Relaxed surfaces of MoF3 (Pm-3m)

Miller indices refer to the conventional cell with roughly a = 4.1 Å. A slab's termination, or an adsorbate's site, needn't be the most stable one. Unless it was free, the lattice is the bulk crystal's, which may come from another functional.

A (100) slab with CO added as an adsorbate (1 C, 12 F, 4 Mo and 1 O atoms), relaxed in r2SCAN with the first 9 atoms held:
18
Lattice="5.7727 0 0 0 5.7727 0 0 0 22.7438" pbc="T T F"
F 0 0 6.079
Mo 0 0 7.983
F 1.457 1.457 8.045
F 4.316 1.457 8.045
F 1.457 4.316 8.045
F 4.316 4.316 8.045
Mo 2.886 2.886 8.155
F 0 0 10.122
F 2.886 2.886 10.122
F 1.435 1.435 12.124
F 4.331 1.434 12.121
F 1.436 4.331 12.12
F 4.332 4.33 12.117
Mo 2.884 2.883 12.218
Mo 5.77 5.769 12.163
F 2.887 2.885 14.121
C 5.763 5.759 14.227
O 5.758 5.75 15.36

A (100) slab (12 F and 4 Mo atoms), relaxed in r2SCAN with the first 9 atoms held:
16
Lattice="5.7727 0 0 0 5.7727 0 0 0 22.7438" pbc="T T F"
F 0 0 6.079
Mo 0 0 7.983
F 1.457 1.457 8.045
F 4.316 1.457 8.045
F 1.457 4.316 8.045
F 4.316 4.316 8.045
Mo 2.886 2.886 8.155
F 0 0 10.122
F 2.886 2.886 10.122
Mo 5.77 5.771 12.089
F 1.427 1.429 12.201
F 4.34 1.428 12.199
F 1.428 4.342 12.199
F 4.341 4.341 12.197
Mo 2.884 2.885 12.26
F 2.884 2.885 14.164

A (100) slab (12 F and 4 Mo atoms), relaxed in HSE06+D4 with the first 9 atoms held:
16
Lattice="5.7727 0 0 0 5.7727 0 0 0 22.7438" pbc="T T F"
F 0 0 6.079
Mo 0 0 7.983
F 1.457 1.457 8.045
F 4.316 1.457 8.045
F 1.457 4.316 8.045
F 4.316 4.316 8.045
Mo 2.886 2.886 8.155
F 0 0 10.122
F 2.886 2.886 10.122
Mo 0 0 12.08
F 1.427 1.427 12.191
F 4.346 1.427 12.191
F 1.427 4.346 12.191
F 4.346 4.346 12.191
Mo 2.886 2.886 12.256
F 2.886 2.886 14.156

A (100) slab with CO added as an adsorbate (1 C, 12 F, 4 Mo and 1 O atoms), relaxed in HSE06+D4 with the first 9 atoms held:
18
Lattice="5.7727 0 0 0 5.7727 0 0 0 22.7438" pbc="T T F"
F 0 0 6.079
Mo 0 0 7.983
F 1.457 1.457 8.045
F 4.316 1.457 8.045
F 1.457 4.316 8.045
F 4.316 4.316 8.045
Mo 2.886 2.886 8.155
F 0 0 10.122
F 2.886 2.886 10.122
F 1.43 1.43 12.125
F 4.34 1.429 12.124
F 1.431 4.34 12.123
F 4.341 4.339 12.122
Mo 5.771 5.771 12.131
Mo 2.885 2.884 12.215
F 2.886 2.885 14.129
C 5.768 5.766 14.247
O 5.766 5.762 15.368

A (100) slab (18 F and 6 Mo atoms), relaxed in r2SCAN+rVV10+U with the first 10 atoms held:
24
Lattice="5.7994 0 0 0 5.7994 0 0 0 26.8825" pbc="T T F"
F 0 0 11.391
F 2.9 2.9 11.391
Mo 0 0 13.441
F 1.45 1.45 13.441
F 4.35 1.45 13.441
Mo 2.9 2.9 13.441
F 1.45 4.35 13.441
F 4.35 4.35 13.441
F 0 0 15.492
F 2.9 2.9 15.492
F 0 0 7.349
Mo 0 0 9.272
F 1.471 1.471 9.313
F 4.329 1.471 9.313
F 1.471 4.329 9.313
F 4.329 4.329 9.313
Mo 2.9 2.9 9.394
Mo 2.9 2.9 17.489
Mo 0 0 17.611
F 1.471 1.471 17.57
F 4.329 1.471 17.57
F 1.471 4.329 17.57
F 4.329 4.329 17.57
F 0 0 19.534

A (310) slab (48 F and 16 Mo atoms), relaxed in r2SCAN+rVV10+U with the first 28 atoms held:
64
Lattice="8.2016 0 0 0 12.9679 0 0 0 24.9543" pbc="T T F"
F 0 3.242 10.532
F 4.101 3.242 10.532
F 0 9.726 10.532
F 4.101 9.726 10.532
Mo 0 11.671 11.18
F 2.05 11.671 11.18
Mo 4.101 11.671 11.18
F 6.151 11.671 11.18
F 0 0.648 11.829
F 4.101 0.648 11.829
F 0 7.132 11.829
F 4.101 7.132 11.829
Mo 0 2.594 12.477
F 2.05 2.594 12.477
Mo 4.101 2.594 12.477
F 6.151 2.594 12.477
F 0 4.539 13.126
F 4.101 4.539 13.126
F 0 11.023 13.126
F 4.101 11.023 13.126
Mo 0 6.484 13.774
F 2.05 6.484 13.774
Mo 4.101 6.484 13.774
F 6.151 6.484 13.774
F 0 1.945 14.422
F 4.101 1.945 14.422
F 0 8.429 14.422
F 4.101 8.429 14.422
F 4.002 4.574 6.729
F 3.567 1.987 8.035
F 0.015 8.372 8.016
F 0.529 2.014 8.069
F 4.107 8.383 8.162
F 6.181 3.633 8.439
Mo 4.068 3.931 8.534
Mo 2.068 0.684 8.715
Mo 0.003 3.893 8.651
F 2.004 4.264 8.768
F 7.888 5.825 9.202
F 4.352 5.884 9.31
F 0.401 12.45 9.324
F 3.72 12.431 9.299
Mo 8.194 7.788 9.837
F 2.151 7.646 9.94
Mo 4.126 7.788 9.891
F 6.08 7.885 10.033
F 1.975 10.267 14.927
F 6.248 10.511 15.007
Mo 0.021 10.367 15.064
Mo 4.09 10.368 15.117
F 4.499 5.706 15.631
F 0.246 12.271 15.646
F 7.817 5.723 15.654
F 3.782 12.332 15.747
F 6.102 0.927 16.182
Mo 6.166 4.502 16.239
Mo 4.1 1.295 16.304
Mo 8.165 1.256 16.42
F 2.077 1.552 16.52
F 8.196 9.773 16.793
F 4.627 3.173 16.887
F 7.663 3.2 16.92
F 4.112 9.787 16.939
F 8.089 0.613 18.225

A (210) slab (36 F and 12 Mo atoms), relaxed in r2SCAN+rVV10+U with the first 16 atoms held:
48
Lattice="8.2016 0 0 -4.1008 9.1697 0 0 0 24.6667" pbc="T T F"
F 0 2.751 10.958
F 4.101 2.751 10.958
F -2.05 7.336 10.958
Mo 0 7.336 10.958
F 2.05 7.336 10.958
Mo 4.101 7.336 10.958
F 0 0 11.875
F 4.101 0 11.875
Mo 0 1.834 12.792
F 2.05 1.834 12.792
Mo 4.101 1.834 12.792
F 6.151 1.834 12.792
F 0 6.419 12.792
F 4.101 6.419 12.792
F 0 3.668 13.709
F 4.101 3.668 13.709
F 4.101 2.467 7.608
F 0 2.489 7.674
F 4.101 5.107 7.664
F 0 5.017 7.75
Mo 0 0.502 8.29
Mo 4.101 0.524 8.291
F 2.046 0.544 8.361
F 6.155 0.544 8.361
F 0 7.733 8.962
F 4.101 7.734 8.972
Mo 4.101 3.862 9.113
F 1.961 3.768 9.244
F 6.241 3.768 9.244
Mo 0 3.852 9.158
F 0 5.353 10.453
F 4.101 5.377 10.462
F -2.136 5.544 14.523
F 2.136 5.544 14.523
F 0 0.793 14.57
F 4.101 0.882 14.602
Mo 4.101 5.51 14.598
Mo 0 5.509 14.654
F 4.101 7.359 15.382
F 0 7.453 15.371
F 4.101 4.699 16.245
F 0 4.672 16.379
Mo 0 0.043 16.468
Mo 0 9.136 16.508
F -2.055 9.158 16.459
F 2.055 9.158 16.459
F 0 1.111 18.006
F 0 9.126 18.388

A (110) slab (24 F and 8 Mo atoms), relaxed in r2SCAN+rVV10+U with the first 12 atoms held:
32
Lattice="5.7994 0 0 0 8.2016 0 0 0 26.1789" pbc="T T F"
Mo 2.9 0 11.64
F 2.9 2.05 11.64
Mo 2.9 4.101 11.64
F 2.9 6.151 11.64
F 1.45 0 13.089
F 4.35 0 13.089
F 1.45 4.101 13.089
F 4.35 4.101 13.089
Mo 0 0 14.539
F 0 2.05 14.539
Mo 0 4.101 14.539
F 0 6.151 14.539
F 1.285 0 7.255
F 4.51 4.101 7.257
Mo 0.074 0 8.729
F 0.001 2.05 8.707
Mo 5.726 4.101 8.73
F 0.001 6.151 8.707
F 4.292 0 10.141
F 1.508 4.101 10.141
F 1.298 0 10.322
F 4.5 4.101 10.32
F 4.199 0 15.859
F 1.602 4.101 15.857
F 1.392 0 16.038
F 4.407 4.101 16.037
Mo 2.973 0 17.449
Mo 2.826 4.101 17.449
F 2.899 2.05 17.471
F 2.899 6.151 17.471
F 4.189 0 18.922
F 1.614 4.101 18.924

A (210) slab (36 F and 12 Mo atoms), relaxed in r2SCAN+rVV10+U with the first 18 atoms held:
48
Lattice="8.2016 0 0 -4.1008 9.1697 0 0 0 25.5836" pbc="T T F"
F 0 3.668 10.958
F 4.101 3.668 10.958
F 0 0.917 11.875
F 4.101 0.917 11.875
F -2.05 5.502 11.875
Mo 0 5.502 11.875
F 2.05 5.502 11.875
Mo 4.101 5.502 11.875
F 0 7.336 12.792
F 4.101 7.336 12.792
Mo 0 0 13.709
F 2.05 0 13.709
Mo 4.101 0 13.709
F 6.151 0 13.709
F 0 4.585 13.709
F 4.101 4.585 13.709
F 0 1.834 14.626
F 4.101 1.834 14.626
F 4.101 6.814 6.467
Mo 4.101 7.395 8.257
F 4.101 0.53 8.387
F 0 2.626 8.409
F 4.101 3.115 8.4
F -2.06 7.52 8.419
F 2.06 7.52 8.419
Mo 0 7.66 8.708
F 4.101 9.143 9.394
Mo 4.101 1.938 9.903
F 0 5.948 9.895
F 1.968 1.837 10.1
F 6.234 1.837 10.1
Mo 0 1.851 10.072
F 4.101 6.56 10.121
Mo 0 3.651 15.512
F 1.968 3.665 15.483
F 6.234 3.665 15.483
F 0 8.111 15.463
Mo 4.101 3.564 15.681
F 4.101 8.724 15.689
F 0 5.529 16.19
Mo 4.101 7.012 16.875
F 4.101 2.387 17.184
F 0 2.876 17.175
F 4.101 4.972 17.197
F -2.041 7.152 17.165
F 2.041 7.152 17.165
Mo 0 7.277 17.327
F 0 7.857 19.117

A (111) slab (36 F and 12 Mo atoms), relaxed in r2SCAN+rVV10+U with the first 22 atoms held:
48
Lattice="5.7994 0 0 0 10.0449 0 0 0 28.7856" pbc="T T F"
F 2.9 0 12.025
F 1.45 2.511 12.025
F 4.35 2.511 12.025
F 0 5.022 12.025
F 1.45 7.534 12.025
F 4.35 7.534 12.025
Mo 2.9 1.674 13.209
Mo 0 6.697 13.209
F 1.45 0.837 14.393
F 4.35 0.837 14.393
F 2.9 3.348 14.393
F 1.45 5.86 14.393
F 4.35 5.86 14.393
F 0 8.371 14.393
Mo 0 0 15.577
Mo 2.9 5.022 15.577
F 0 1.674 16.76
F 1.45 4.185 16.76
F 4.35 4.185 16.76
F 2.9 6.697 16.76
F 1.45 9.208 16.76
F 4.35 9.208 16.76
F 4.008 4.843 6.943
F 4.37 0.764 7.349
F 5.781 8.235 7.559
Mo 2.958 5.071 8.473
Mo 5.7 9.953 8.459
F 0.053 1.766 9.562
F 4.315 4.173 9.644
F 1.423 4.324 9.637
F 2.751 6.674 9.649
F 1.525 9.263 9.659
F 4.475 9.297 9.924
Mo 0.011 3.341 10.828
Mo 2.894 8.394 10.854
Mo 2.894 8.348 17.932
Mo 0.011 3.356 17.958
F 4.478 7.446 18.857
F 2.754 0.022 19.138
F 1.422 2.37 19.147
F 4.316 2.524 19.143
F 1.526 7.479 19.13
F 0.053 4.931 19.223
Mo 2.957 1.627 20.312
Mo 5.697 6.788 20.326
F 5.774 8.505 21.229
F 4.357 5.935 21.425
F 4.001 1.863 21.845

A (310) slab (72 F and 24 Mo atoms), relaxed in r2SCAN+rVV10+U with the first 36 atoms held:
96
Lattice="8.2016 0 0 0 12.9679 0 0 0 30.1415" pbc="T T F"
Mo 0 2.594 12.477
F 2.05 2.594 12.477
Mo 4.101 2.594 12.477
F 6.151 2.594 12.477
F 0 4.539 13.126
F 4.101 4.539 13.126
F 0 11.023 13.126
F 4.101 11.023 13.126
Mo 0 6.484 13.774
F 2.05 6.484 13.774
Mo 4.101 6.484 13.774
F 6.151 6.484 13.774
F 0 1.945 14.422
F 4.101 1.945 14.422
F 0 8.429 14.422
F 4.101 8.429 14.422
Mo 0 10.374 15.071
F 2.05 10.374 15.071
Mo 4.101 10.374 15.071
F 6.151 10.374 15.071
F 0 5.836 15.719
F 4.101 5.836 15.719
F 0 12.32 15.719
F 4.101 12.32 15.719
Mo 0 1.297 16.368
F 2.05 1.297 16.368
Mo 4.101 1.297 16.368
F 6.151 1.297 16.368
F 0 3.242 17.016
F 4.101 3.242 17.016
F 0 9.726 17.016
F 4.101 9.726 17.016
Mo 0 5.187 17.664
F 2.05 5.187 17.664
Mo 4.101 5.187 17.664
F 6.151 5.187 17.664
F 4.05 4.643 6.769
F 3.571 2.051 8.044
F 0.546 2.089 8.076
F 4.115 8.421 8.144
F 0.017 8.47 8.068
F 6.19 3.653 8.474
Mo 4.085 3.983 8.569
Mo 2.074 0.745 8.706
Mo 0.006 3.964 8.659
F 2.013 4.353 8.772
F 7.814 5.891 9.188
F 4.478 5.925 9.312
F 0.489 12.435 9.315
F 3.656 12.423 9.302
F 2.154 7.538 9.888
Mo 0.004 7.825 9.868
Mo 4.118 7.818 9.872
F 6.072 8.054 10.073
F 0.019 3.297 10.531
F 3.822 9.714 10.55
F 4.075 3.245 10.563
F 0.303 9.724 10.612
F 6.155 11.541 10.96
Mo 0.04 11.679 11.17
Mo 4.074 11.684 11.171
F 2.058 11.864 11.474
F 4.213 0.648 11.82
F 8.098 0.671 11.791
F 8.2 7.094 11.841
F 4.103 7.169 11.795
F 0.004 0.615 18.348
F 4.099 0.687 18.3
F 0.113 7.132 18.323
F 3.997 7.109 18.35
F 6.16 8.883 18.668
Mo 4.142 9.069 18.972
Mo 8.176 9.065 18.971
F 2.055 9.209 19.181
F 4.407 11.024 19.529
F 4.118 4.483 19.611
F 8.179 4.533 19.578
F 7.923 11.034 19.588
F 1.973 12.692 20.069
F 6.256 0.244 20.253
Mo 0.018 12.929 20.269
Mo 4.107 12.922 20.273
F 0.38 1.853 20.832
F 4.592 8.313 20.826
F 7.759 8.326 20.84
F 3.716 1.889 20.953
F 6.117 3.428 21.364
Mo 6.178 7.036 21.435
Mo 4.111 3.815 21.482
Mo 8.189 3.796 21.572
F 2.092 4.125 21.672
F 0.011 12.323 21.996
F 4.651 5.69 22.065
F 7.675 5.729 22.096
F 4.122 12.276 22.073
F 8.151 3.139 23.372
